Relaxed structures from a DFT study of randomly placed Cl atoms on N sites in W2N (I41/amd); 3.1 per 100 lattice sites, or 9% of the N sites

They can include metastable forms, forms that only their symmetry keeps from distorting, and reference structures, such as a clean host or a free molecule. Many lattices were held, and may come from another functional. Learned potentials proposed many of the starting structures, and made any amorphous part.

A periodic cell (6 Cl, 58 N and 128 W atoms), relaxed in PBEsol with the lattice free:
192
Lattice="-6.3243 -10.5915 -4.1593 10.5774 -6.3675 -4.1765 2.0868 -6.2972 12.3143" pbc="T T T"
W 2.104 -14.858 -6.48
W 4.303 -16.909 -6.269
N 4.256 -14.812 -6.089
W 4.241 -12.702 -6.063
N 2.198 -14.861 -4.411
W -2.258 -12.785 -4.431
W 2.263 -12.744 -4.38
N 2.164 -10.644 -4.39
W 6.346 -8.497 -4.351
W 0.026 -14.948 -4.345
W 6.337 -12.716 -4.335
N -2.104 -10.662 -4.347
N 6.38 -14.845 -4.229
W 0.035 -10.586 -4.148
N 6.366 -10.612 -4.064
W 4.271 -14.783 -4
W -4.199 -10.698 -4.021
W 4.246 -10.594 -3.957
W 8.488 -10.606 -3.917
W 0 -12.975 -2.793
W 4.242 -4.276 -2.365
N 6.35 -16.907 -2.296
W 2.101 -14.862 -2.292
W 0.023 -8.458 -2.296
N 6.335 -4.233 -2.309
W 4.255 -16.961 -2.192
N 2.114 -16.942 -2.193
W -4.19 -12.67 -2.193
W 4.219 -12.709 -2.209
N 6.244 -12.651 -2.19
W 2.154 -10.476 -2.227
W -2.151 -10.45 -2.181
W -4.214 -8.474 -2.209
N 6.38 -8.473 -2.237
W 8.466 -8.464 -2.211
W 6.344 -14.775 -2.071
W 8.286 -12.785 -2.148
W 4.274 -8.482 -2.099
W 6.383 -6.388 -2.077
N 2.093 -4.224 -2.134
N 2.121 -8.443 -2.036
W 2.108 -6.355 -2.016
W 6.338 -10.568 -1.934
N -2.085 -8.407 -1.948
W -2.12 -6.294 -1.854
Cl -1.868 -12.67 -1.548
Cl 1.858 -12.663 -1.548
W 0.007 -14.707 -0.377
W 4.075 -18.994 -0.26
W 4.212 -14.782 -0.267
W 4.24 -6.354 -0.265
N 4.19 -4.275 -0.293
N -0.008 -16.821 -0.222
W -4.183 -10.576 -0.247
W 4.208 -10.6 -0.174
W 8.433 -10.57 -0.199
N 0.017 -8.425 -0.192
W 8.445 -6.365 -0.18
W 0.087 -6.336 -0.239
N -0.003 -4.25 -0.239
W 6.292 -16.782 -0.143
W 8.472 -14.733 -0.144
W 6.331 -8.46 -0.093
N 8.493 -8.468 -0.071
W -0.005 -2.162 -0.055
W 2.097 -16.877 -0.021
N 4.191 -16.891 -0.03
N -4.127 -12.681 0.011
N 4.116 -12.694 -0.035
W 6.325 -12.667 -0.017
N 8.501 -12.636 0.031
W 2.099 -4.249 0.022
W 0.036 -10.488 0.092
N 4.232 -8.483 0.074
W 2.135 -8.436 0.127
W 10.604 -8.427 0.102
W -2.098 -8.406 0.168
N 0.004 -12.634 0.349
W -2.047 -12.633 0.672
W 2.057 -12.628 0.662
W 6.358 -19.08 1.282
W 2.139 -19.029 1.844
W -2.04 -15.029 1.805
N 0.017 -14.865 1.761
W 6.325 -14.802 1.835
W 6.347 -10.597 1.789
W 6.343 -6.27 1.795
W 4.243 -4.255 1.842
N 4.299 -19.035 1.876
W -0.005 -17.011 1.93
N 4.225 -14.81 1.885
N 4.287 -6.374 1.857
W 2.248 -6.325 1.925
W 0.152 -4.067 1.922
W 2.091 -14.957 1.968
N 8.429 -14.796 1.994
N 8.439 -10.561 1.974
N 4.275 -10.545 1.978
W -2.139 -10.351 2
W 10.576 -10.442 2.001
W -0.002 -8.521 1.956
W 4.202 -16.929 2.118
W 4.401 -12.674 2.131
W 2.14 -10.454 2.098
W 8.474 -8.448 2.076
N 0.043 -2.045 2.128
W -4.373 -12.669 2.155
W 8.273 -12.677 2.196
N 0.005 -10.589 2.186
W 4.188 -8.459 2.225
W 0.022 -12.727 2.394
Cl -0.038 -6.262 2.549
Cl 6.328 -19.015 3.513
W -2.214 -12.445 3.837
W 2.119 -16.985 3.891
W 0.141 -15.034 3.912
W -4.377 -14.882 3.915
W 2.301 -12.685 3.879
W 10.54 -12.676 3.853
N 6.316 -10.51 3.948
W 2.158 -4.193 3.87
N 2.03 -19.099 4.013
W 4.078 -19.075 4.048
W 4.228 -14.776 4.035
N 6.352 -14.731 3.992
W 6.298 -12.634 4.026
W 2.11 -8.372 3.986
W 6.371 -8.424 4.02
W 6.261 -21.294 4.102
W 6.408 -16.774 4.118
N 2.164 -14.824 4.135
W 8.458 -14.798 4.127
W 4.173 -10.592 4.123
W 8.437 -10.559 4.124
N 10.509 -10.562 4.145
N -2.145 -10.428 4.138
N 2.002 -6.283 4.13
W 4.215 -6.258 4.075
N 2.073 -10.557 4.223
W -0.014 -10.421 4.269
Cl -2.077 -14.73 4.472
W -0.024 -6.34 4.787
W -0.052 -12.764 5.441
W 4.222 -16.942 5.821
W -0.023 -16.956 5.857
W 4.217 -8.451 5.857
N 2.102 -16.9 6.043
N 2.03 -12.711 5.999
W 4.198 -12.707 5.997
W 8.466 -12.691 5.968
N 10.588 -12.664 6.021
N 2.128 -4.212 5.969
W 8.426 -16.879 6.105
N -2.119 -16.779 6.139
W 6.351 -14.805 6.142
N -2.129 -12.674 6.134
W 6.31 -10.579 6.103
N 2.137 -8.49 6.133
W 2.077 -19.017 6.174
N 6.315 -12.701 6.182
W -0.019 -8.555 6.201
N 6.327 -8.505 6.188
N 6.299 -16.901 6.267
W 2.123 -14.806 6.261
W 10.562 -14.808 6.281
W -2.155 -10.562 6.273
W 2.057 -10.601 6.327
W 10.554 -10.552 6.265
W 2.258 -6.36 6.274
W -2.17 -14.728 6.727
Cl 0.026 -12.623 7.668
W 8.446 -10.603 7.896
W 4.238 -10.559 8.025
N 4.204 -8.505 8.007
W 4.222 -14.852 8.078
N 4.31 -12.722 8.134
N 8.435 -12.701 8.108
W 4.237 -6.472 8.101
W 0.07 -14.913 8.23
W 2.279 -12.767 8.185
W 10.537 -12.696 8.187
W 6.341 -12.703 8.3
W -0.156 -10.45 8.346
W 2.051 -8.42 8.262
W 6.312 -8.439 8.31
N -0.027 -8.365 8.359
W -2.118 -12.484 8.5
W 2.08 -10.621 9.974
W 2.107 -6.326 10.035
W 4.16 -8.414 10.217
N 0.004 -10.521 10.481
N 2.091 -6.369 12.203

A periodic cell (6 Cl, 58 N and 128 W atoms), relaxed in PBEsol with the lattice free:
192
Lattice="-8.4487 -4.2042 8.1553 -8.4867 4.2141 -8.191 -0.009 -12.7495 -8.2538" pbc="T T T"
W -8.448 -8.435 -14.171
N -8.518 -6.36 -14.185
N -10.599 -10.532 -12.495
W -6.407 -8.504 -12.441
W -10.601 -8.458 -12.322
N -6.38 -6.374 -12.3
W -12.753 -10.622 -12.237
N -6.302 -10.629 -12.217
W -8.46 -10.546 -12.222
W -8.464 -2.144 -12.204
W -8.493 -6.436 -12.081
W -4.263 -10.608 -11.675
Cl -10.602 -4.294 -10.713
W -12.747 -8.518 -10.476
N -6.299 -4.267 -10.489
W -8.43 -0.034 -10.459
W -8.469 -8.523 -10.428
W -10.587 -10.686 -10.316
N -6.402 -8.534 -10.301
W -4.285 -8.406 -10.307
W -8.308 -4.189 -10.266
W -10.668 -6.603 -10.247
W -6.328 -6.395 -10.16
W -6.496 -10.701 -10.06
N -10.621 -8.633 -10.142
W -8.477 -2.167 -8.49
W -4.28 -10.641 -8.392
W -12.778 -10.647 -8.286
N -12.684 -8.545 -8.331
N -8.513 -8.49 -8.301
W -12.705 -6.42 -8.339
W -8.51 -6.392 -8.338
W -6.49 -4.346 -8.329
N -8.461 -0.122 -8.316
W -14.758 -12.724 -8.176
W -2.308 -12.688 -8.214
N -4.234 -8.601 -8.228
W -14.799 -8.512 -8.152
W -6.398 -8.516 -8.177
W -4.314 -6.518 -8.235
W -8.392 1.905 -8.164
W -6.269 -12.793 -8.137
W -10.725 -12.549 -8.07
W -8.554 -10.534 -8.101
W -2.125 -8.511 -8.071
N -12.696 -4.275 -8.052
N -8.526 -4.268 -8.132
N -4.289 -12.802 -8.04
W -10.605 -8.545 -8.011
W -10.627 -4.245 -8.048
W -10.587 0.024 -8.029
W -6.349 -0.018 -8.042
Cl -4.249 -4.246 -7.739
W -2.146 -10.73 -6.389
W -14.819 -6.376 -6.425
W -10.602 -6.375 -6.385
W -6.381 -6.384 -6.356
W -2.16 -6.263 -6.398
W -10.598 -2.194 -6.399
N -12.696 -2.126 -6.434
N -8.478 -2.149 -6.398
W -10.605 2.166 -6.383
W -12.748 -12.645 -6.284
W -14.846 -10.618 -6.288
W -6.372 -10.619 -6.334
W -10.608 -10.642 -6.199
N -4.258 -10.609 -6.236
W -12.72 -8.484 -6.185
W -8.413 -8.493 -6.157
N -8.48 -6.371 -6.163
N -12.72 -6.308 -6.22
W -6.372 -2.126 -6.198
W -6.524 2.202 -6.176
N -12.729 -10.593 -6.136
W -4.346 -8.459 -6.14
N -4.27 -6.275 -6.06
N -4.242 -2.262 -6.14
W -8.466 -0.007 -6.134
N -8.579 2.184 -6.053
W -8.507 -12.677 -5.98
N -8.474 -10.593 -5.965
W -8.486 -4.285 -6.034
W -12.649 -4.22 -5.957
W -4.26 -12.707 -5.927
W -4.23 -4.256 -5.494
W -2.154 -8.493 -4.776
W -14.77 -8.476 -4.438
W -10.659 -8.496 -4.43
W -6.335 -8.5 -4.318
N -14.807 -6.393 -4.298
W -8.275 -2.286 -4.268
W -12.808 -2.017 -4.276
W -6.274 0.014 -4.299
W -10.74 0.176 -4.296
W -10.594 -12.739 -4.226
W -6.382 -12.679 -4.196
N -6.376 -10.577 -4.189
N -2.108 -10.519 -4.23
N -2.089 -6.474 -4.229
N -10.549 -6.441 -4.247
N -6.332 -6.415 -4.22
W -10.496 -4.383 -4.225
W -14.868 -4.288 -4.202
N -10.662 -14.847 -4.148
N -6.371 -14.838 -4.123
N -10.594 -10.595 -4.056
W -12.686 -6.4 -4.082
W -2.017 -4.315 -4.106
W -8.483 -14.717 -3.993
W -12.706 -10.561 -3.99
W -4.231 -10.579 -4.04
W -8.447 -6.357 -3.996
W -6.424 -4.339 -4.044
N -6.274 -2.116 -4.016
N -2.111 -2.137 -4.006
W -8.501 -10.651 -3.885
W -4.201 -6.517 -3.91
W -4.205 -1.969 -3.941
Cl -10.534 -2.079 -3.681
W -8.51 -0.057 -2.706
W -12.664 -4.189 -2.416
W -8.497 -12.739 -2.269
W -12.667 -8.45 -2.336
N -10.589 -8.441 -2.343
W -4.229 -4.236 -2.26
W -12.723 -0.032 -2.322
N -6.414 -8.509 -2.17
W -8.496 -4.249 -2.208
N -14.87 -0.017 -2.158
N -6.363 -12.758 -2.069
N -10.589 -12.685 -2.066
W -8.506 -8.488 -2.137
W -14.746 -6.29 -2.143
W -10.597 -6.302 -2.094
W -6.37 -6.329 -2.078
W -2.034 -6.185 -2.073
N -6.446 -0.047 -2.106
N -2.069 0.005 -2.133
W -6.361 -14.869 -1.992
W -10.477 -14.846 -1.966
W -6.346 -10.642 -2.032
W -4.39 -8.633 -2.013
N -14.775 -4.198 -2.038
N -2.089 -4.152 -1.959
N -10.595 -4.108 -2.034
W -14.795 -2.118 -1.974
N -10.598 -0.061 -2.037
W -4.262 -0.079 -2.013
W -10.651 -10.573 -1.932
N -6.339 -4.246 -1.911
W -6.321 -2.143 -1.879
W -2.145 -2.089 -1.878
W -10.515 -2.084 -1.415
Cl -8.527 -0.048 -0.458
W -8.476 -6.377 -0.274
W -4.178 -6.397 -0.344
W -12.636 -6.229 -0.265
N -12.706 -4.187 -0.301
N -8.443 -12.691 -0.179
W -8.474 -10.595 -0.151
W -10.444 -8.37 -0.182
W -12.845 -2.122 -0.18
N -12.73 -0.006 -0.221
N -8.419 -4.336 -0.064
N -4.206 -4.327 -0.123
W -4.249 -2.2 -0.079
W -8.458 -14.738 0.016
N -8.397 -8.468 -0.003
W -6.291 -8.466 -0.02
W -10.564 -4.356 0.121
W -8.27 -2.299 0.119
W -6.304 -4.216 0.205
N -8.438 -6.364 1.842
W -8.359 -12.681 1.931
W -6.317 -6.397 1.91
W -12.648 -4.406 1.871
W -10.46 -2.051 1.874
N -8.462 -10.561 1.991
W -10.542 -6.384 1.965
W -4.195 -4.188 2.011
W -6.299 -2.074 2.005
W -8.446 -8.493 2.121
W -8.5 -4.216 2.089
N -4.202 -2.035 2.06
N -8.428 -2.066 2.21
Cl -12.705 -2.175 2.499
W -10.714 -4.182 3.863
W -6.246 -4.206 3.853
W -8.477 -6.465 3.97
N -6.364 -6.339 4.043
W -8.458 -4.278 5.453
Cl -8.482 -4.255 7.678

A periodic cell (6 Cl, 58 N and 128 W atoms), relaxed in PBEsol with the lattice free:
192
Lattice="-6.4141 -10.6859 -3.9031 12.9389 -4.2969 -0.1213 -2.2616 -6.4267 11.9534" pbc="T T T"
W 0.076 -8.586 -2.175
N 6.657 -12.922 -2.09
W 4.431 -12.837 -2.086
W 4.384 -8.652 -2.141
W -4.113 -8.534 -2.135
N -2.012 -8.525 -2.057
N 2.33 -12.825 -2.023
W 0.13 -12.716 -2.042
N 6.549 -8.767 -1.972
N 2.234 -8.576 -1.951
W 6.54 -14.996 -1.911
N -2.01 -12.795 -1.935
W 2.206 -10.678 -1.887
W 6.498 -10.803 -1.847
W -2.045 -10.699 -1.83
W -2.032 -6.41 -1.776
W 4.378 -6.467 -0.483
W 0.227 -14.859 -0.271
W 8.835 -6.384 -0.336
W 8.778 -10.601 -0.234
W 4.346 -15.02 -0.089
W -4.135 -10.92 -0.085
W 0.092 -10.677 -0.086
W 4.325 -10.678 -0.086
N 0.06 -8.588 -0.079
N 8.647 -8.53 -0.082
W 0.087 -6.567 -0.068
N 8.671 -4.266 -0.096
W 10.831 -4.255 -0.063
W 4.451 -2.156 -0.148
W -0.072 -1.85 -0.078
N -4.378 -12.931 -0.039
W 6.101 -12.834 -0.024
N 4.36 -8.524 0.004
W 2.518 -4.508 0.041
N 4.583 -4.366 0.041
W -2.225 -4.283 0.033
N -0.066 -12.82 0.065
W 2.099 -12.842 0.085
N 4.101 -12.828 0.071
W 6.478 -8.706 0.15
W -2.015 -8.567 0.06
Cl 0.255 -4.132 0.051
W -2.126 -12.807 0.187
Cl -4.568 -8.627 0.181
W 2.234 -8.534 0.164
W -6.492 -12.831 0.256
W 6.598 -4.136 0.354
W 6.515 -14.91 1.742
W 6.932 -6.528 1.67
W 10.93 -6.441 1.717
W 2.185 -2.233 1.743
W 2.12 -15.028 1.835
W 6.504 -10.819 1.785
N 8.925 -6.462 1.795
W -2.141 -6.448 1.827
Cl 4.643 -6.414 1.838
W -2.123 -14.964 1.906
N -0.008 -15.008 1.877
N 8.664 -10.777 1.901
W -2.159 -10.656 1.877
W 2.148 -10.683 1.88
W 4.17 -17.103 2.039
N 4.301 -14.985 2.021
N 4.336 -10.778 2.027
N 0.016 -10.72 2.029
N -4.303 -10.636 2.048
W 8.678 -8.647 2.028
W 2.04 -6.443 1.966
W 8.796 -4.268 2.016
N 0.134 -2.248 2.039
N -4.322 -14.973 2.122
W -4.296 -12.846 2.072
W 4.168 -8.723 2.143
W 0.005 -8.588 2.065
N -0.015 -6.426 2.084
W 4.202 -12.886 2.184
W -0.067 -12.838 2.158
W 4.189 -4.157 2.198
W -0.115 -4.336 2.383
W -4.315 -8.555 2.479
W -6.398 -12.814 3.578
W 6.581 -8.713 3.725
W 2.069 -17.111 3.788
W -2.167 -12.827 3.772
N 10.738 -6.439 3.828
N 6.365 -15.062 3.859
W 2.112 -12.862 3.919
W 6.345 -12.901 3.89
N 6.346 -10.769 3.904
W -2.081 -8.578 3.889
W 2.055 -8.622 3.865
W 10.723 -8.598 3.853
W 8.686 -6.428 3.904
W 2.088 -4.28 3.928
N 2.074 -14.996 3.963
N -6.564 -14.871 4.048
N -2.272 -14.947 4.004
W -0.076 -14.928 4.038
N -2.259 -10.716 3.979
N 2.047 -10.728 3.985
W 8.572 -10.643 4.035
N -2.28 -6.436 3.958
Cl 6.161 -6.417 3.978
W 4.23 -14.955 4.12
W 4.214 -10.79 4.136
W -0.079 -10.673 4.143
N 1.866 -6.493 4.088
W 3.862 -6.448 4.149
W -4.39 -14.923 4.223
W -4.399 -10.81 4.185
W -0.139 -6.525 4.185
W 8.582 -12.886 5.692
W 4.258 -8.569 5.745
W -0.092 -17.097 5.8
Cl 6.234 -17.145 5.759
W 4.223 -12.872 5.819
W -0.061 -12.817 5.811
W 8.52 -8.515 5.755
W -0.082 -4.377 5.844
W -4.384 -17.113 5.911
N 1.924 -17.077 5.891
W 3.948 -17.011 5.947
N -2.155 -12.86 5.869
N 6.383 -8.489 5.859
W 6.429 -14.774 5.967
W -4.168 -12.849 5.959
N 2.097 -12.818 6.049
N 6.399 -12.744 5.993
W 6.379 -10.669 5.997
W -0.067 -8.578 5.972
N -2.249 -8.547 5.967
N 2.076 -8.547 5.973
N 10.701 -8.544 5.977
W 2.12 -19.222 6.082
N -2.251 -17.104 6.062
W -2.176 -15.01 6.102
W 2.079 -14.917 6.098
W -2.243 -10.658 6.072
W 2.022 -10.704 6.091
W -2.221 -6.357 6.084
W -6.43 -15.172 6.155
W 1.948 -6.406 6.194
W 6.271 -6.409 6.278
W 8.566 -10.695 7.637
W 4.322 -10.645 7.593
W 4.353 -19.18 7.741
W -4.361 -10.679 7.741
W -0.08 -19.229 7.797
W -4.306 -14.973 7.807
N 8.517 -12.841 7.799
W -0.14 -10.716 7.765
N 4.327 -21.228 7.901
N -0.001 -17.114 7.923
W -0.014 -14.973 7.877
W 4.242 -14.959 7.861
N -0.035 -12.825 7.91
N 4.231 -12.746 7.915
N 4.16 -8.56 7.855
N 8.519 -8.568 7.868
W -0.151 -6.398 7.912
W 4.14 -6.436 7.867
N -4.311 -17.13 8.019
W 2.148 -17.113 8.016
N 4.351 -17.068 8.023
W -2.232 -12.838 7.978
W 6.371 -8.597 8.005
N -4.366 -12.832 8.076
W 6.392 -12.712 8.091
W -2.222 -8.51 8.054
N -0.127 -8.541 8.107
W 1.993 -8.517 8.076
W 10.681 -8.507 8.075
W -6.463 -17.153 8.233
W 6.473 -17.19 8.18
W -2.172 -17.128 8.151
W 2.109 -12.894 8.173
W -2.283 -10.725 9.633
W 6.49 -14.964 9.768
N 8.596 -10.669 9.758
W 6.577 -10.648 9.755
W -2.265 -6.336 9.8
W 8.617 -12.852 9.908
Cl 4.099 -10.881 9.948
N -4.36 -10.688 9.85
N -0.243 -10.71 9.875
W 1.803 -10.588 9.874
W 4.393 -13.17 9.983
W -0.14 -12.893 10.023
W 4.251 -8.436 9.984
N -0.119 -6.535 10.025
W -0.101 -8.599 10.225
